Relaxed surfaces of BiPt2Te3 (P-3m1)

Miller indices refer to the conventional cell with roughly a = 8.2 Å, c = 5.4 Å. A slab's termination, or an adsorbate's site, needn't be the most stable one. Unless it was free, the lattice is the bulk crystal's, which may come from another functional.

A (0001) slab with O added as an adsorbate (4 Bi, 1 O, 8 Pt and 12 Te atoms), relaxed in r2SCAN with the first 12 atoms held:
25
Lattice="8.1673 0 0 -4.0836 7.0731 0 0 0 23.0088" pbc="T T F"
Bi 0 4.715 5.996
Te 2.071 1.196 6.233
Te 6.096 1.196 6.233
Te 4.084 4.681 6.233
Pt 0 0 7.547
Pt -2.036 3.54 7.539
Pt 2.036 3.54 7.539
Pt 0 7.067 7.539
Te 0 2.419 8.83
Te -1.988 5.863 8.83
Te 1.988 5.863 8.83
Bi 4.084 2.358 9.083
Bi -0.151 4.628 11.421
Te 1.974 1.14 11.668
Te 5.939 1.159 11.718
Te 3.974 4.564 11.718
Pt 1.924 3.444 12.996
Pt 6.1 3.522 12.993
Pt -0.139 7.017 12.996
Pt 3.975 7.01 12.971
Te -0.105 2.321 14.308
Te -2.126 5.821 14.308
Te 1.904 5.814 14.287
O 5.11 2.95 14.818
Bi 3.377 1.95 14.904

A (0001) slab with O added as an adsorbate (4 Bi, 1 O, 8 Pt and 12 Te atoms), relaxed in r2SCAN with the first 12 atoms held:
25
Lattice="8.1673 0 0 -4.0836 7.0731 0 0 0 23.0088" pbc="T T F"
Bi 0 4.715 5.996
Te 2.071 1.196 6.233
Te 6.096 1.196 6.233
Te 4.084 4.681 6.233
Pt 0 0 7.547
Pt -2.036 3.54 7.539
Pt 2.036 3.54 7.539
Pt 0 7.067 7.539
Te 0 2.419 8.83
Te -1.988 5.863 8.83
Te 1.988 5.863 8.83
Bi 4.084 2.358 9.083
Bi -0.04 4.663 11.504
Te 6.19 1.291 11.574
Te 3.998 4.618 11.723
Te 2.089 1.143 11.769
Pt 0.115 7.07 12.763
Pt 6.066 3.501 13.012
Pt 4.027 7.021 13.024
Pt 2 3.486 13.071
Te 1.874 5.907 14.249
Te -0.061 2.337 14.357
Te -2.414 5.62 14.555
Bi 4.068 2.656 14.775
O 4.47 4.618 15.65

A (0001) slab with O added as an adsorbate (4 Bi, 1 O, 8 Pt and 12 Te atoms), relaxed in r2SCAN with the first 12 atoms held:
25
Lattice="8.1673 0 0 -4.0836 7.0731 0 0 0 23.0088" pbc="T T F"
Bi 0 4.715 5.996
Te 2.071 1.196 6.233
Te 6.096 1.196 6.233
Te 4.084 4.681 6.233
Pt 0 0 7.547
Pt -2.036 3.54 7.539
Pt 2.036 3.54 7.539
Pt 0 7.067 7.539
Te 0 2.419 8.83
Te -1.988 5.863 8.83
Te 1.988 5.863 8.83
Bi 4.084 2.358 9.083
Bi 0 4.688 11.425
Te 2.091 1.219 11.685
Te 6.076 1.219 11.685
Te 4.084 4.642 11.726
Pt 0 7.003 12.891
Pt -2.023 3.519 13.007
Pt 2.023 3.519 13.007
Pt 4.084 7.06 12.968
Te 0 2.346 14.325
Te -2.002 5.883 14.284
Te 2.002 5.883 14.284
Bi 4.084 2.84 14.857
O 4.084 4.672 15.63

A (0001) slab (4 Bi, 8 Pt and 12 Te atoms), relaxed in r2SCAN with the first 12 atoms held:
24
Lattice="8.1673 0 0 -4.0836 7.0731 0 0 0 23.0088" pbc="T T F"
Bi 0 4.715 5.996
Te 2.071 1.196 6.233
Te 6.096 1.196 6.233
Te 4.084 4.681 6.233
Pt 0 0 7.547
Pt -2.036 3.54 7.539
Pt 2.036 3.54 7.539
Pt 0 7.067 7.539
Te 0 2.419 8.83
Te -1.988 5.863 8.83
Te 1.988 5.863 8.83
Bi 4.084 2.358 9.083
Bi 0.001 4.716 11.42
Te 2.089 1.206 11.677
Te 6.07 1.209 11.674
Te 4.082 4.653 11.674
Pt 0.001 0.001 12.96
Pt 4.083 0.008 12.967
Pt 2.049 3.532 12.967
Pt 6.123 3.535 12.964
Te 0.001 2.392 14.276
Te -2.011 5.877 14.276
Te 2.016 5.879 14.274
Bi 4.088 2.36 14.519

A (0001) slab with O2H added as an adsorbate (4 Bi, 1 H, 2 O, 8 Pt and 12 Te atoms), relaxed in r2SCAN with the first 12 atoms held:
27
Lattice="8.1673 0 0 -4.0836 7.0731 0 0 0 23.0088" pbc="T T F"
Bi 0 4.715 5.996
Te 2.071 1.196 6.233
Te 6.096 1.196 6.233
Te 4.084 4.681 6.233
Pt 0 0 7.547
Pt -2.036 3.54 7.539
Pt 2.036 3.54 7.539
Pt 0 7.067 7.539
Te 0 2.419 8.83
Te -1.988 5.863 8.83
Te 1.988 5.863 8.83
Bi 4.084 2.358 9.083
Bi 0.025 4.538 11.41
Te 2.115 1.171 11.678
Te 6.069 1.159 11.685
Te 4.098 4.608 11.718
Pt 0.008 6.949 12.894
Pt 2.062 3.484 13.016
Pt 6.131 3.479 13.008
Pt 4.091 7.027 12.971
Te 0.01 2.323 14.32
Te -1.974 5.846 14.253
Te 1.99 5.855 14.273
Bi 4.087 2.524 14.69
O 3.91 4.208 16.046
H -2.612 4.637 16.879
O 4.91 3.936 17.064

A (0001) slab with O2H added as an adsorbate (4 Bi, 1 H, 2 O, 8 Pt and 12 Te atoms), relaxed in r2SCAN with the first 12 atoms held:
27
Lattice="8.1673 0 0 -4.0836 7.0731 0 0 0 23.0088" pbc="T T F"
Bi 0 4.715 5.996
Te 2.071 1.196 6.233
Te 6.096 1.196 6.233
Te 4.084 4.681 6.233
Pt 0 0 7.547
Pt -2.036 3.54 7.539
Pt 2.036 3.54 7.539
Pt 0 7.067 7.539
Te 0 2.419 8.83
Te -1.988 5.863 8.83
Te 1.988 5.863 8.83
Bi 4.084 2.358 9.083
Bi 0.01 4.708 11.412
Te 2.095 1.204 11.68
Te 6.089 1.204 11.673
Te 4.092 4.676 11.673
Pt 0.01 0.001 12.989
Pt -2.014 3.557 12.983
Pt 2.031 3.557 12.987
Pt 0.007 7.024 12.979
Te 0.007 2.399 14.3
Te -1.995 5.87 14.297
Te 2.011 5.876 14.293
Bi 4.091 2.37 14.428
O 4.12 2.767 16.569
O 4.073 4.219 16.609
H 3.218 4.359 17.039
